Relaxed surfaces of BaPdGe3 (I4mm)

Miller indices refer to the conventional cell with roughly a = 4.6 Å, c = 10.4 Å. A slab's termination, or an adsorbate's site, needn't be the most stable one. Unless it was free, the lattice is the bulk crystal's, which may come from another functional.

A (110) slab with Ba2Ge6 beyond the crystal's formula (5 Ba, 15 Ge and 3 Pd atoms), relaxed in r2SCAN:
23
Lattice="6.1336 0 0 -2.7235 5.4958 0 0 0 28.7355" pbc="T T F"
Ba -2.68 5.469 7.81
Ge 2.972 1.962 7.857
Ge 0.716 3.362 7.899
Ge -1.271 2.708 9.506
Ge 0.42 5.432 9.506
Ge 5.249 0.549 11.108
Pd -1.398 4.673 11.092
Ba 1.777 2.703 11.158
Ge -1.278 2.704 12.728
Ge 0.42 5.44 12.728
Pd 3.074 1.898 14.368
Ge 0.823 3.295 14.368
Ba -2.666 5.46 14.368
Ge -1.278 2.704 16.007
Ge 0.42 5.44 16.007
Ge 5.249 0.549 17.627
Ba 1.777 2.703 17.577
Pd -1.398 4.673 17.644
Ge -1.271 2.708 19.229
Ge 0.42 5.432 19.229
Ge 0.716 3.362 20.837
Ge 2.972 1.962 20.879
Ba -2.68 5.469 20.925

A (110) slab with Ba2Ge4 beyond the crystal's formula (8 Ba, 22 Ge and 6 Pd atoms), relaxed in r2SCAN:
36
Lattice="6.4678 0 0 0 10.4236 0 0 0 25.5016" pbc="T T F"
Ge 0 3.674 7.848
Ba 3.234 5.118 7.842
Ba 0 10.347 7.829
Ge 3.234 1.197 7.948
Ge 0 6.363 7.938
Pd 3.234 9.156 8.295
Ge 1.648 2.51 9.475
Ge 4.819 2.51 9.475
Ge 1.6 7.678 9.483
Ge 4.867 7.678 9.483
Ge 0 1.031 11.085
Pd 3.234 3.612 11.107
Ge 3.234 6.218 11.077
Pd 0 8.816 11.097
Ba 0 5.099 11.166
Ba 3.234 10.346 11.206
Ge 1.617 2.519 12.751
Ge 4.851 2.519 12.751
Ge 1.617 7.703 12.751
Ge 4.851 7.703 12.751
Ba 3.234 5.099 14.336
Ba 0 10.346 14.296
Ge 3.234 1.031 14.417
Pd 0 3.612 14.394
Ge 0 6.218 14.425
Pd 3.234 8.816 14.405
Ge 1.585 2.51 16.027
Ge 4.882 2.51 16.027
Ge 1.634 7.678 16.018
Ge 4.834 7.678 16.018
Pd 0 9.156 17.206
Ge 0 1.197 17.554
Ge 3.234 6.363 17.564
Ge 3.234 3.674 17.653
Ba 0 5.118 17.659
Ba 3.234 10.347 17.672

A (110) slab with Ba4Ge10 beyond the crystal's formula (8 Ba, 22 Ge and 4 Pd atoms), relaxed in r2SCAN:
34
Lattice="6.4678 0 0 0 10.4236 0 0 0 28.7355" pbc="T T F"
Ba 6.384 5.097 9.535
Ge 3.151 6.584 9.491
Ge 6.384 8.863 9.48
Ba 3.151 10.324 9.474
Ge 6.385 1.118 9.596
Ge 1.586 7.717 11.087
Ge 4.717 7.717 11.09
Ge 1.485 2.408 11.151
Ge 4.816 2.408 11.151
Ge 3.15 0.946 12.708
Ba 3.15 5.042 12.695
Pd 6.384 3.573 12.767
Ge 6.383 6.176 12.764
Pd 3.15 8.775 12.761
Ba 6.384 10.205 12.795
Ge 1.533 2.422 14.368
Ge 4.767 2.422 14.367
Ge 1.532 7.631 14.367
Ge 4.766 7.631 14.368
Ba 3.15 10.205 15.94
Ge 6.384 0.946 16.028
Pd 3.15 3.573 15.968
Ba 6.384 5.042 16.041
Ge 3.15 6.176 15.972
Pd 6.384 8.775 15.975
Ge 1.582 2.408 17.585
Ge 4.719 2.408 17.585
Ge 1.483 7.717 17.646
Ge 4.82 7.717 17.648
Ge 3.151 1.118 19.14
Ba 3.15 5.097 19.201
Ge 6.385 6.584 19.244
Ge 3.15 8.863 19.256
Ba 6.385 10.324 19.261

A (110) slab with BaGePd beyond the crystal's formula (5 Ba, 13 Ge and 5 Pd atoms), relaxed in r2SCAN:
23
Lattice="6.1336 0 0 -2.7235 5.4958 0 0 0 28.7355" pbc="T T F"
Ba -2.704 5.484 7.854
Ge 0.73 3.353 7.971
Pd 2.818 2.057 8.267
Ge -1.242 2.741 9.461
Ge 0.403 5.392 9.461
Ge 5.276 0.532 11.092
Pd -1.354 4.646 11.125
Ba 1.796 2.691 11.197
Ge -1.268 2.688 12.743
Ge 0.439 5.439 12.743
Pd 3.089 1.889 14.368
Ge 0.849 3.279 14.368
Ba -2.649 5.45 14.368
Ge -1.268 2.688 15.992
Ge 0.439 5.439 15.992
Ba 1.796 2.691 17.539
Ge 5.276 0.532 17.644
Pd -1.354 4.646 17.611
Ge -1.242 2.741 19.275
Ge 0.403 5.392 19.275
Pd 2.818 2.057 20.468
Ge 0.73 3.353 20.765
Ba -2.704 5.484 20.881

A (110) slab (8 Ba, 24 Ge and 8 Pd atoms), relaxed in r2SCAN:
40
Lattice="6.4678 0 0 0 10.4236 0 0 0 28.7355" pbc="T T F"
Ge 1.925 7.835 8.234
Ge 4.543 7.835 8.234
Ba 3.234 0.295 9.359
Ba 0 5.085 9.39
Ge 3.234 6.11 9.514
Pd 0 8.93 9.505
Ge 0 1.064 9.638
Pd 3.234 3.735 9.97
Ge 1.669 7.76 11.044
Ge 4.799 7.76 11.044
Ge 1.523 2.428 11.156
Ge 4.944 2.428 11.156
Ge 0 6.277 12.611
Ge 3.234 0.981 12.696
Pd 0 3.624 12.748
Pd 3.234 8.803 12.706
Ba 3.234 5.152 12.818
Ba 0 10.302 12.826
Ge 1.617 2.488 14.368
Ge 4.851 2.488 14.368
Ge 1.617 7.727 14.368
Ge 4.851 7.727 14.368
Ba 0 5.152 15.917
Ba 3.234 10.302 15.91
Ge 0 0.981 16.04
Pd 3.234 3.624 15.988
Pd 0 8.803 16.029
Ge 3.234 6.277 16.124
Ge 1.71 2.428 17.58
Ge 4.757 2.428 17.58
Ge 1.565 7.76 17.691
Ge 4.903 7.76 17.691
Pd 0 3.735 18.765
Ge 3.234 1.064 19.097
Ge 0 6.11 19.221
Pd 3.234 8.93 19.23
Ba 3.234 5.085 19.345
Ba 0 0.295 19.377
Ge 1.309 7.835 20.502
Ge 5.159 7.835 20.502

A (110) slab with Ba2Ge6 beyond the crystal's formula (8 Ba, 24 Ge and 6 Pd atoms), relaxed in r2SCAN:
38
Lattice="6.4678 0 0 0 10.4236 0 0 0 28.7355" pbc="T T F"
Ge 1.945 7.837 8.266
Ge 4.523 7.837 8.266
Ba 3.234 0.322 9.4
Ba 0 5.112 9.453
Ge 3.234 6.061 9.546
Pd 0 8.935 9.522
Ge 0 1.093 9.684
Ge 1.686 7.761 11.042
Ge 4.782 7.761 11.042
Ge 1.507 2.476 11.168
Ge 4.96 2.476 11.168
Ge 3.234 1.013 12.678
Ba 3.234 5.103 12.74
Ge 0 6.285 12.664
Pd 3.234 8.8 12.712
Pd 0 3.653 12.789
Ba 0 10.271 12.842
Ge 1.617 2.48 14.368
Ge 4.851 2.48 14.368
Ge 1.617 7.7 14.368
Ge 4.851 7.7 14.368
Pd 3.234 3.653 15.946
Ba 3.234 10.271 15.894
Ba 0 5.103 15.996
Pd 0 8.8 16.023
Ge 0 1.013 16.057
Ge 3.234 6.285 16.071
Ge 1.726 2.476 17.567
Ge 4.741 2.476 17.567
Ge 1.548 7.761 17.693
Ge 4.92 7.761 17.693
Ge 3.234 1.093 19.052
Ge 0 6.061 19.189
Pd 3.234 8.935 19.213
Ba 0 0.322 19.336
Ba 3.234 5.112 19.283
Ge 1.289 7.837 20.47
Ge 5.178 7.837 20.47

A (110) slab with Ba2Ge6 beyond the crystal's formula (8 Ba, 24 Ge and 6 Pd atoms), relaxed in r2SCAN:
38
Lattice="6.4678 0 0 0 10.4236 0 0 0 28.7355" pbc="T T F"
Ge 4.708 2.435 8.302
Ba 6.466 5.169 9.35
Ba 3.066 10.146 9.388
Ge 6.343 8.8 9.494
Ge 6.329 1.054 9.575
Ge 3.155 6.335 9.621
Pd 3.249 3.799 9.728
Ge 1.559 2.492 11.056
Ge 1.54 7.666 11.148
Ge 4.734 7.652 11.147
Ge 4.804 2.449 11.155
Ge 3.13 0.981 12.615
Pd 6.425 3.58 12.72
Ge 6.405 6.181 12.686
Pd 3.145 8.803 12.738
Ba 3.174 5.099 12.829
Ba 6.373 10.312 12.814
Ge 1.573 2.472 14.345
Ge 4.807 2.472 14.39
Ge 1.533 7.688 14.369
Ge 4.767 7.688 14.366
Ba 6.408 5.099 15.907
Ba 3.139 10.312 15.921
Pd 3.191 3.58 16.015
Ge 3.172 6.181 16.05
Pd 6.379 8.803 15.998
Ge 6.364 0.981 16.12
Ge 1.571 2.449 17.58
Ge 1.501 7.652 17.589
Ge 4.774 7.666 17.588
Ge 4.793 2.492 17.679
Pd 0.016 3.799 19.007
Ge 6.389 6.335 19.114
Ge 3.095 1.054 19.16
Ge 3.11 8.8 19.242
Ba 6.3 10.146 19.347
Ba 3.232 5.169 19.385
Ge 1.474 2.435 20.434

A (110) slab with Ba2Ge2 beyond the crystal's formula (8 Ba, 20 Ge and 6 Pd atoms), relaxed in r2SCAN:
34
Lattice="6.4678 0 0 0 10.4236 0 0 0 25.5016" pbc="T T F"
Ge 3.234 1.353 7.906
Ba 3.234 5.16 7.86
Ba 0 10.388 7.921
Ge 0 6.347 8.01
Pd 0 3.888 8.244
Ge 1.664 2.521 9.468
Ge 4.804 2.521 9.468
Ge 1.537 7.702 9.469
Ge 4.931 7.702 9.469
Ge 3.234 6.234 11.031
Ge 0 0.995 11.128
Pd 3.234 3.594 11.14
Ba 3.234 10.282 11.081
Ba 0 5.08 11.221
Pd 0 8.816 11.153
Ge 1.617 2.449 12.751
Ge 4.851 2.449 12.751
Ge 1.617 7.69 12.751
Ge 4.851 7.69 12.751
Ba 3.234 5.08 14.281
Pd 3.234 8.816 14.349
Ge 3.234 0.995 14.374
Pd 0 3.594 14.361
Ba 0 10.282 14.421
Ge 0 6.234 14.47
Ge 1.57 2.521 16.033
Ge 4.897 2.521 16.033
Ge 1.697 7.702 16.033
Ge 4.77 7.702 16.033
Pd 3.234 3.888 17.258
Ge 3.234 6.347 17.492
Ge 0 1.353 17.596
Ba 0 5.16 17.641
Ba 3.234 10.388 17.58

A (110) slab with BaGePd beyond the crystal's formula (8 Ba, 22 Ge and 8 Pd atoms), relaxed in r2SCAN:
38
Lattice="6.4678 0 0 0 10.4236 0 0 0 28.7355" pbc="T T F"
Ge 1.544 7.765 8.28
Ba 3.307 0.028 9.374
Ba 6.381 5.021 9.412
Ge 3.154 6.33 9.516
Ge 0.02 1.127 9.63
Pd 0.065 9.05 9.711
Pd 3.218 3.875 9.912
Ge 4.833 7.751 11.01
Ge 1.587 2.455 11.111
Ge 4.87 2.459 11.131
Ge 1.659 7.706 11.129
Ge 6.434 6.246 12.614
Ge 3.263 0.987 12.682
Pd 6.467 3.601 12.734
Pd 3.267 8.807 12.72
Ba 3.215 5.144 12.82
Ba 0.031 10.325 12.826
Ge 4.883 7.723 14.342
Ge 1.626 2.49 14.359
Ge 4.86 2.49 14.376
Ge 1.649 7.723 14.394
Ba 6.449 5.144 15.915
Ba 3.264 10.325 15.91
Pd 3.233 3.601 16.002
Pd 0.033 8.807 16.016
Ge 0.029 0.987 16.054
Ge 3.2 6.246 16.122
Ge 1.637 2.459 17.604
Ge 4.821 2.455 17.624
Ge 4.893 7.706 17.606
Ge 1.599 7.751 17.726
Pd 6.452 3.875 18.823
Pd 3.299 9.05 19.025
Ge 3.254 1.127 19.105
Ge 6.388 6.33 19.219
Ba 3.147 5.021 19.324
Ba 0.073 0.028 19.361
Ge 4.778 7.765 20.455

A (110) slab with Ge2 beyond the crystal's formula (4 Ba, 14 Ge and 4 Pd atoms), relaxed in r2SCAN:
22
Lattice="6.1336 0 0 -2.7235 5.4958 0 0 0 28.7355" pbc="T T F"
Ge 3.28 0.272 8.243
Ge 4.623 2.436 8.243
Ba 1.601 2.813 9.477
Pd -1.333 4.633 9.511
Ge 5.411 0.448 9.585
Ge 3.174 0.028 11.096
Ge 4.795 2.639 11.096
Pd 3.039 1.92 12.726
Ge 0.787 3.318 12.68
Ba -2.669 5.462 12.809
Ge -1.309 2.715 14.368
Ge 0.396 5.463 14.368
Ba 1.759 2.714 15.926
Pd -1.39 4.668 16.009
Ge 5.216 0.57 16.056
Ge -1.254 2.776 17.639
Ge 0.366 5.387 17.639
Pd 3.096 1.885 19.225
Ge 0.983 3.196 19.15
Ba 6.029 0.065 19.259
Ge -1.149 3.02 20.493
Ge 0.194 5.184 20.493

A (110) slab with Ba2 beyond the crystal's formula (8 Ba, 18 Ge and 6 Pd atoms), relaxed in r2SCAN:
32
Lattice="6.4678 0 0 0 10.4236 0 0 0 25.5016" pbc="T T F"
Ba 3.234 5.145 7.989
Ge 0 6.35 8.006
Ba 0 10.373 8.051
Pd 0 3.898 8.282
Ge 1.546 7.744 9.441
Ge 4.922 7.744 9.441
Ge 1.531 2.466 9.57
Ge 4.936 2.466 9.57
Ge 3.234 6.286 11.038
Pd 3.234 3.568 11.093
Ba 3.234 10.312 11.099
Ge 0 1.008 11.191
Pd 0 8.836 11.152
Ba 0 5.194 11.263
Ge 1.617 2.535 12.751
Ge 4.851 2.535 12.751
Ge 1.617 7.735 12.751
Ge 4.851 7.735 12.751
Ba 3.234 5.194 14.238
Ge 3.234 1.008 14.311
Pd 3.234 8.836 14.349
Pd 0 3.568 14.409
Ba 0 10.312 14.402
Ge 0 6.286 14.463
Ge 1.702 2.466 15.931
Ge 4.765 2.466 15.931
Ge 1.688 7.744 16.061
Ge 4.78 7.744 16.061
Pd 3.234 3.898 17.22
Ba 0 5.145 17.513
Ge 3.234 6.35 17.495
Ba 3.234 10.373 17.45

A (110) slab with Ba2Ge4 beyond the crystal's formula (5 Ba, 13 Ge and 3 Pd atoms), relaxed in r2SCAN:
21
Lattice="6.1336 0 0 -2.7235 5.4958 0 0 0 28.7355" pbc="T T F"
Ba 0 0 7.942
Ge 0.628 3.416 7.968
Ge -1.263 2.819 9.466
Ge 0.324 5.376 9.466
Ge 5.23 0.56 11.11
Ba 1.845 2.661 11.123
Pd -1.401 4.675 11.19
Ge -1.241 2.703 12.769
Ge 0.437 5.407 12.769
Pd 3.103 1.88 14.368
Ge 0.886 3.256 14.368
Ba -2.655 5.453 14.368
Ge -1.241 2.703 15.967
Ge 0.437 5.407 15.967
Pd -1.401 4.675 17.545
Ge 5.23 0.56 17.626
Ba 1.845 2.661 17.613
Ge -1.263 2.819 19.269
Ge 0.324 5.376 19.269
Ba 0 0 20.793
Ge 0.628 3.416 20.768

A (110) slab with Ba2Ge2 beyond the crystal's formula (5 Ba, 11 Ge and 3 Pd atoms), relaxed in r2SCAN:
19
Lattice="6.1336 0 0 -2.7235 5.4958 0 0 0 28.7355" pbc="T T F"
Ba -2.49 5.351 8.202
Ge 3.268 0.211 9.581
Ge 4.672 2.474 9.581
Pd -1.356 4.647 11.121
Ge 5.27 0.536 11.179
Ba 1.645 2.785 11.155
Ge -1.342 2.738 12.754
Ge 0.361 5.482 12.754
Ba 6.121 0.008 14.368
Pd 3.004 1.942 14.368
Ge 0.787 3.317 14.368
Ge -1.342 2.738 15.981
Ge 0.361 5.482 15.981
Ge 5.27 0.536 17.556
Ba 1.645 2.785 17.581
Pd -1.356 4.647 17.615
Ge 3.268 0.211 19.155
Ge 4.672 2.474 19.155
Ba -2.49 5.351 20.534
